Relaxed structures: Cm InGa3N4(010) [wurtzite (11-20)] on I-42d MgGeAs2(100)

1 cell of InGa3N4(010) on 1 of MgGeAs2(100), with [001] along [010]; the film is strained by +4.8% and +3.7% in the plane and −2.3% along its normal. The learned potential PET-MAD placed the film on the substrate, for up to three pairs of terminations. DFT then relaxed up to 6 Å on each side of the interface, with the rest of the substrate held and the rest of the film rigid, and the same atoms of each slab alone.

The strained slab of Cm InGa3N4(010) [wurtzite (11-20)] alone (42 Ga, 14 In and 56 N atoms), relaxed in r2SCAN+rVV10:
112
Lattice="5.9442 0 0 0 11.0707 0 0 0 34.56" pbc="T T F"
N 0.626 1.372 6.835
N 4.755 3.938 7.028
In 4.859 5.984 6.95
N 0.763 6.917 6.991
N 4.863 9.664 7.146
Ga 5.001 0.452 7.223
Ga 0.495 3.172 7.252
Ga 0.535 8.724 7.289
In 1.814 0.549 8.384
N 3.571 6.895 8.401
N 3.819 1.286 8.52
Ga 3.699 3.297 8.495
N 1.772 4.028 8.502
Ga 1.76 6.128 8.452
Ga 3.708 8.879 8.502
N 1.806 9.458 8.556
Ga 4.771 0.565 10.137
N 0.638 1.348 10.067
Ga 0.729 3.334 10.148
N 4.723 3.9 10.132
In 4.718 6.087 10.077
N 0.84 6.787 10.116
N 4.76 9.544 10.149
Ga 0.763 8.801 10.157
In 1.759 0.542 11.701
N 3.808 1.251 11.701
Ga 3.744 3.264 11.701
N 1.789 4.021 11.699
Ga 1.784 6.099 11.701
N 3.582 6.899 11.701
Ga 3.721 8.882 11.699
N 1.768 9.427 11.701
Ga 4.756 0.563 13.295
N 0.61 1.364 13.294
Ga 0.749 3.347 13.292
N 4.74 3.891 13.295
In 4.731 6.077 13.295
N 0.836 6.786 13.294
Ga 0.771 8.799 13.294
N 4.761 9.557 13.293
In 1.759 0.542 14.888
N 3.808 1.251 14.888
Ga 3.744 3.264 14.888
N 1.789 4.021 14.886
Ga 1.784 6.099 14.888
N 3.582 6.899 14.888
Ga 3.721 8.882 14.886
N 1.768 9.427 14.888
Ga 4.756 0.563 16.482
N 0.61 1.364 16.482
Ga 0.749 3.347 16.48
N 4.74 3.891 16.482
In 4.731 6.077 16.482
N 0.836 6.786 16.482
Ga 0.771 8.799 16.482
N 4.761 9.557 16.48
In 1.759 0.542 18.076
N 3.808 1.251 18.075
Ga 3.744 3.264 18.075
N 1.789 4.021 18.073
Ga 1.784 6.099 18.075
N 3.582 6.899 18.075
Ga 3.721 8.882 18.073
N 1.768 9.427 18.076
Ga 4.756 0.563 19.669
N 0.61 1.364 19.669
Ga 0.749 3.347 19.667
N 4.74 3.891 19.669
In 4.731 6.077 19.669
N 0.836 6.786 19.669
Ga 0.771 8.799 19.669
N 4.761 9.557 19.667
In 1.759 0.542 21.263
N 3.808 1.251 21.262
Ga 3.744 3.264 21.262
N 1.789 4.021 21.26
Ga 1.784 6.099 21.262
N 3.582 6.899 21.262
Ga 3.721 8.882 21.26
N 1.768 9.427 21.263
Ga 4.756 0.563 22.856
N 0.61 1.364 22.856
Ga 0.749 3.347 22.854
N 4.74 3.891 22.856
In 4.731 6.077 22.856
N 0.836 6.786 22.856
Ga 0.771 8.799 22.856
N 4.761 9.557 22.854
N 3.811 1.254 24.449
Ga 3.732 3.269 24.397
N 1.787 4.011 24.409
Ga 1.8 6.099 24.416
Ga 3.705 8.867 24.404
N 1.753 9.433 24.43
In 1.744 0.55 24.469
N 3.612 6.882 24.491
N 4.779 3.923 26.002
N 0.849 6.822 26.039
Ga 4.735 0.601 26.108
N 0.602 1.367 26.148
Ga 0.74 3.352 26.051
Ga 0.729 8.832 26.064
N 4.743 9.564 26.061
In 4.786 6.089 26.171
Ga 3.514 3.204 27.276
Ga 2.03 5.997 27.335
Ga 3.471 8.717 27.311
N 1.892 4.139 27.413
N 1.782 9.484 27.533
In 1.903 0.459 27.579
N 3.751 1.396 27.583
N 3.6 6.916 27.72

The interface (32 As, 42 Ga, 16 Ge, 14 In, 16 Mg and 56 N atoms), relaxed in r2SCAN+rVV10:
176
Lattice="5.9442 0 0 0 11.0707 0 0 0 60.48" pbc="T T F"
As 1.132 0.445 7.61
As 5.215 9.897 7.823
Ge 0.494 8.209 9.198
Ge 3.019 10.814 9.194
Mg 0.389 2.212 9.372
Mg 2.403 6.348 9.585
As 4.199 1.449 10.53
As 4.728 6.975 10.524
As 1.48 4.18 10.736
As 1.678 9.609 10.815
Mg 5.89 0.035 12.105
Ge 2.978 2.789 12.13
Ge 5.895 5.535 12.109
Mg 3.146 8.166 12.257
As 4.458 4.152 13.48
As 1.633 1.384 13.627
As 1.339 6.919 13.627
As 4.458 9.687 13.774
Ge 2.972 0 15.113
Mg 0 2.768 15.113
Mg 2.972 5.535 15.113
Ge 0 8.303 15.113
As 1.486 9.687 16.452
As 4.311 1.384 16.599
As 4.605 6.919 16.599
As 1.486 4.152 16.746
Mg 0 0 18.085
Ge 2.972 2.768 18.085
Ge 0 5.535 18.085
Mg 2.972 8.303 18.085
As 4.458 4.152 19.425
As 1.633 1.384 19.571
As 1.339 6.919 19.571
As 4.458 9.687 19.718
Ge 2.972 0 21.057
Mg 0 2.768 21.057
Mg 2.972 5.535 21.057
Ge 0 8.303 21.057
As 1.486 9.687 22.397
As 4.311 1.384 22.544
As 4.605 6.919 22.544
As 1.486 4.152 22.69
Mg 0 0 24.03
Ge 2.972 2.768 24.03
Ge 0 5.535 24.03
Mg 2.972 8.303 24.03
As 4.458 4.152 25.369
As 1.633 1.384 25.516
As 1.339 6.919 25.516
As 4.458 9.687 25.662
Ge 0.039 8.38 26.948
Mg 2.954 5.487 26.964
Ge 2.983 0.014 27.054
Mg 5.779 2.598 27.061
As 4.598 7.002 28.29
As 1.714 3.738 28.442
As 1.488 9.706 28.406
As 4.091 1.341 28.804
Ge 0.278 5.487 29.188
Mg 3.086 8.301 29.986
Mg 0.024 0.022 30.148
Ge 2.05 2.082 30.342
As 4.64 4.535 30.655
As 1.354 6.694 30.851
In 5.014 2.267 31.898
N 2.762 2.787 32.025
N 3.563 8.537 31.986
N 5.193 0.077 32.099
Ga 2.693 4.834 32.142
Ga 5.225 7.465 32.172
N 4.728 5.517 32.355
Ga 3.507 10.358 32.438
In 2.192 7.602 33.496
Ga 1.979 2.083 33.648
N 0.18 2.881 33.642
Ga 0.213 10.342 33.649
N 0.144 8.341 33.712
N 2.138 11.063 33.657
Ga 0.033 4.842 33.768
N 1.94 5.427 33.817
In 5.018 2.041 35.242
N 2.969 2.752 35.233
N 3.24 8.391 35.216
N 5.079 10.932 35.249
Ga 3.047 4.774 35.284
N 4.972 5.543 35.323
Ga 5.054 7.63 35.263
Ga 3.128 10.358 35.317
Ga 0.116 4.852 36.849
N 2.048 11.062 36.849
Ga 2.052 2.068 36.851
N 0.255 2.869 36.85
N 2.069 5.397 36.851
In 2.077 7.583 36.851
N 0.028 8.291 36.851
Ga 0.093 10.304 36.851
In 5.049 2.047 38.444
N 3 2.756 38.444
Ga 3.065 4.769 38.444
N 5.02 5.527 38.442
Ga 5.024 7.604 38.444
N 3.227 8.404 38.444
Ga 3.088 10.387 38.442
N 5.041 10.932 38.444
Ga 2.052 2.068 40.038
N 0.255 2.869 40.038
Ga 0.116 4.852 40.036
N 2.069 5.397 40.038
In 2.077 7.583 40.038
N 0.028 8.291 40.038
Ga 0.093 10.304 40.038
N 2.048 11.062 40.036
In 5.049 2.047 41.632
N 3 2.756 41.631
Ga 3.065 4.769 41.631
N 5.02 5.527 41.629
Ga 5.024 7.604 41.631
N 3.227 8.404 41.631
Ga 3.088 10.387 41.629
N 5.041 10.932 41.632
Ga 2.052 2.068 43.225
N 0.255 2.869 43.225
Ga 0.116 4.852 43.223
N 2.069 5.397 43.225
In 2.077 7.583 43.225
N 0.028 8.291 43.225
Ga 0.093 10.304 43.225
N 2.048 11.062 43.223
In 5.049 2.047 44.819
N 3 2.756 44.818
Ga 3.065 4.769 44.818
N 5.02 5.527 44.817
Ga 5.024 7.604 44.818
N 3.227 8.404 44.818
Ga 3.088 10.387 44.816
N 5.041 10.932 44.819
Ga 2.052 2.068 46.412
N 0.255 2.869 46.412
Ga 0.116 4.852 46.41
N 2.069 5.397 46.412
In 2.077 7.583 46.412
N 0.028 8.291 46.412
Ga 0.093 10.304 46.412
N 2.048 11.062 46.41
In 5.049 2.047 48.006
N 3 2.756 48.006
Ga 3.065 4.769 48.005
N 5.02 5.527 48.004
Ga 5.024 7.604 48.006
N 3.227 8.404 48.005
Ga 3.088 10.387 48.003
N 5.041 10.932 48.006
Ga 0.104 10.309 49.547
Ga 2.037 2.069 49.565
N 0.225 2.852 49.641
Ga 0.131 4.837 49.553
N 2.083 5.403 49.58
In 2.092 7.591 49.619
N 0.025 8.295 49.598
N 2.049 11.051 49.559
N 2.987 2.792 51.188
Ga 3.107 4.802 51.214
N 5.037 5.534 51.21
Ga 3.096 10.393 51.2
N 5.001 10.963 51.152
In 4.995 2.059 51.321
Ga 5.046 7.642 51.258
N 3.235 8.407 51.298
Ga 0.323 10.245 52.426
Ga 1.807 1.967 52.485
Ga 0.365 4.687 52.461
N 1.944 0.108 52.563
N 2.054 5.454 52.683
In 1.934 7.5 52.729
N 0.086 8.437 52.733
N 0.236 2.886 52.87
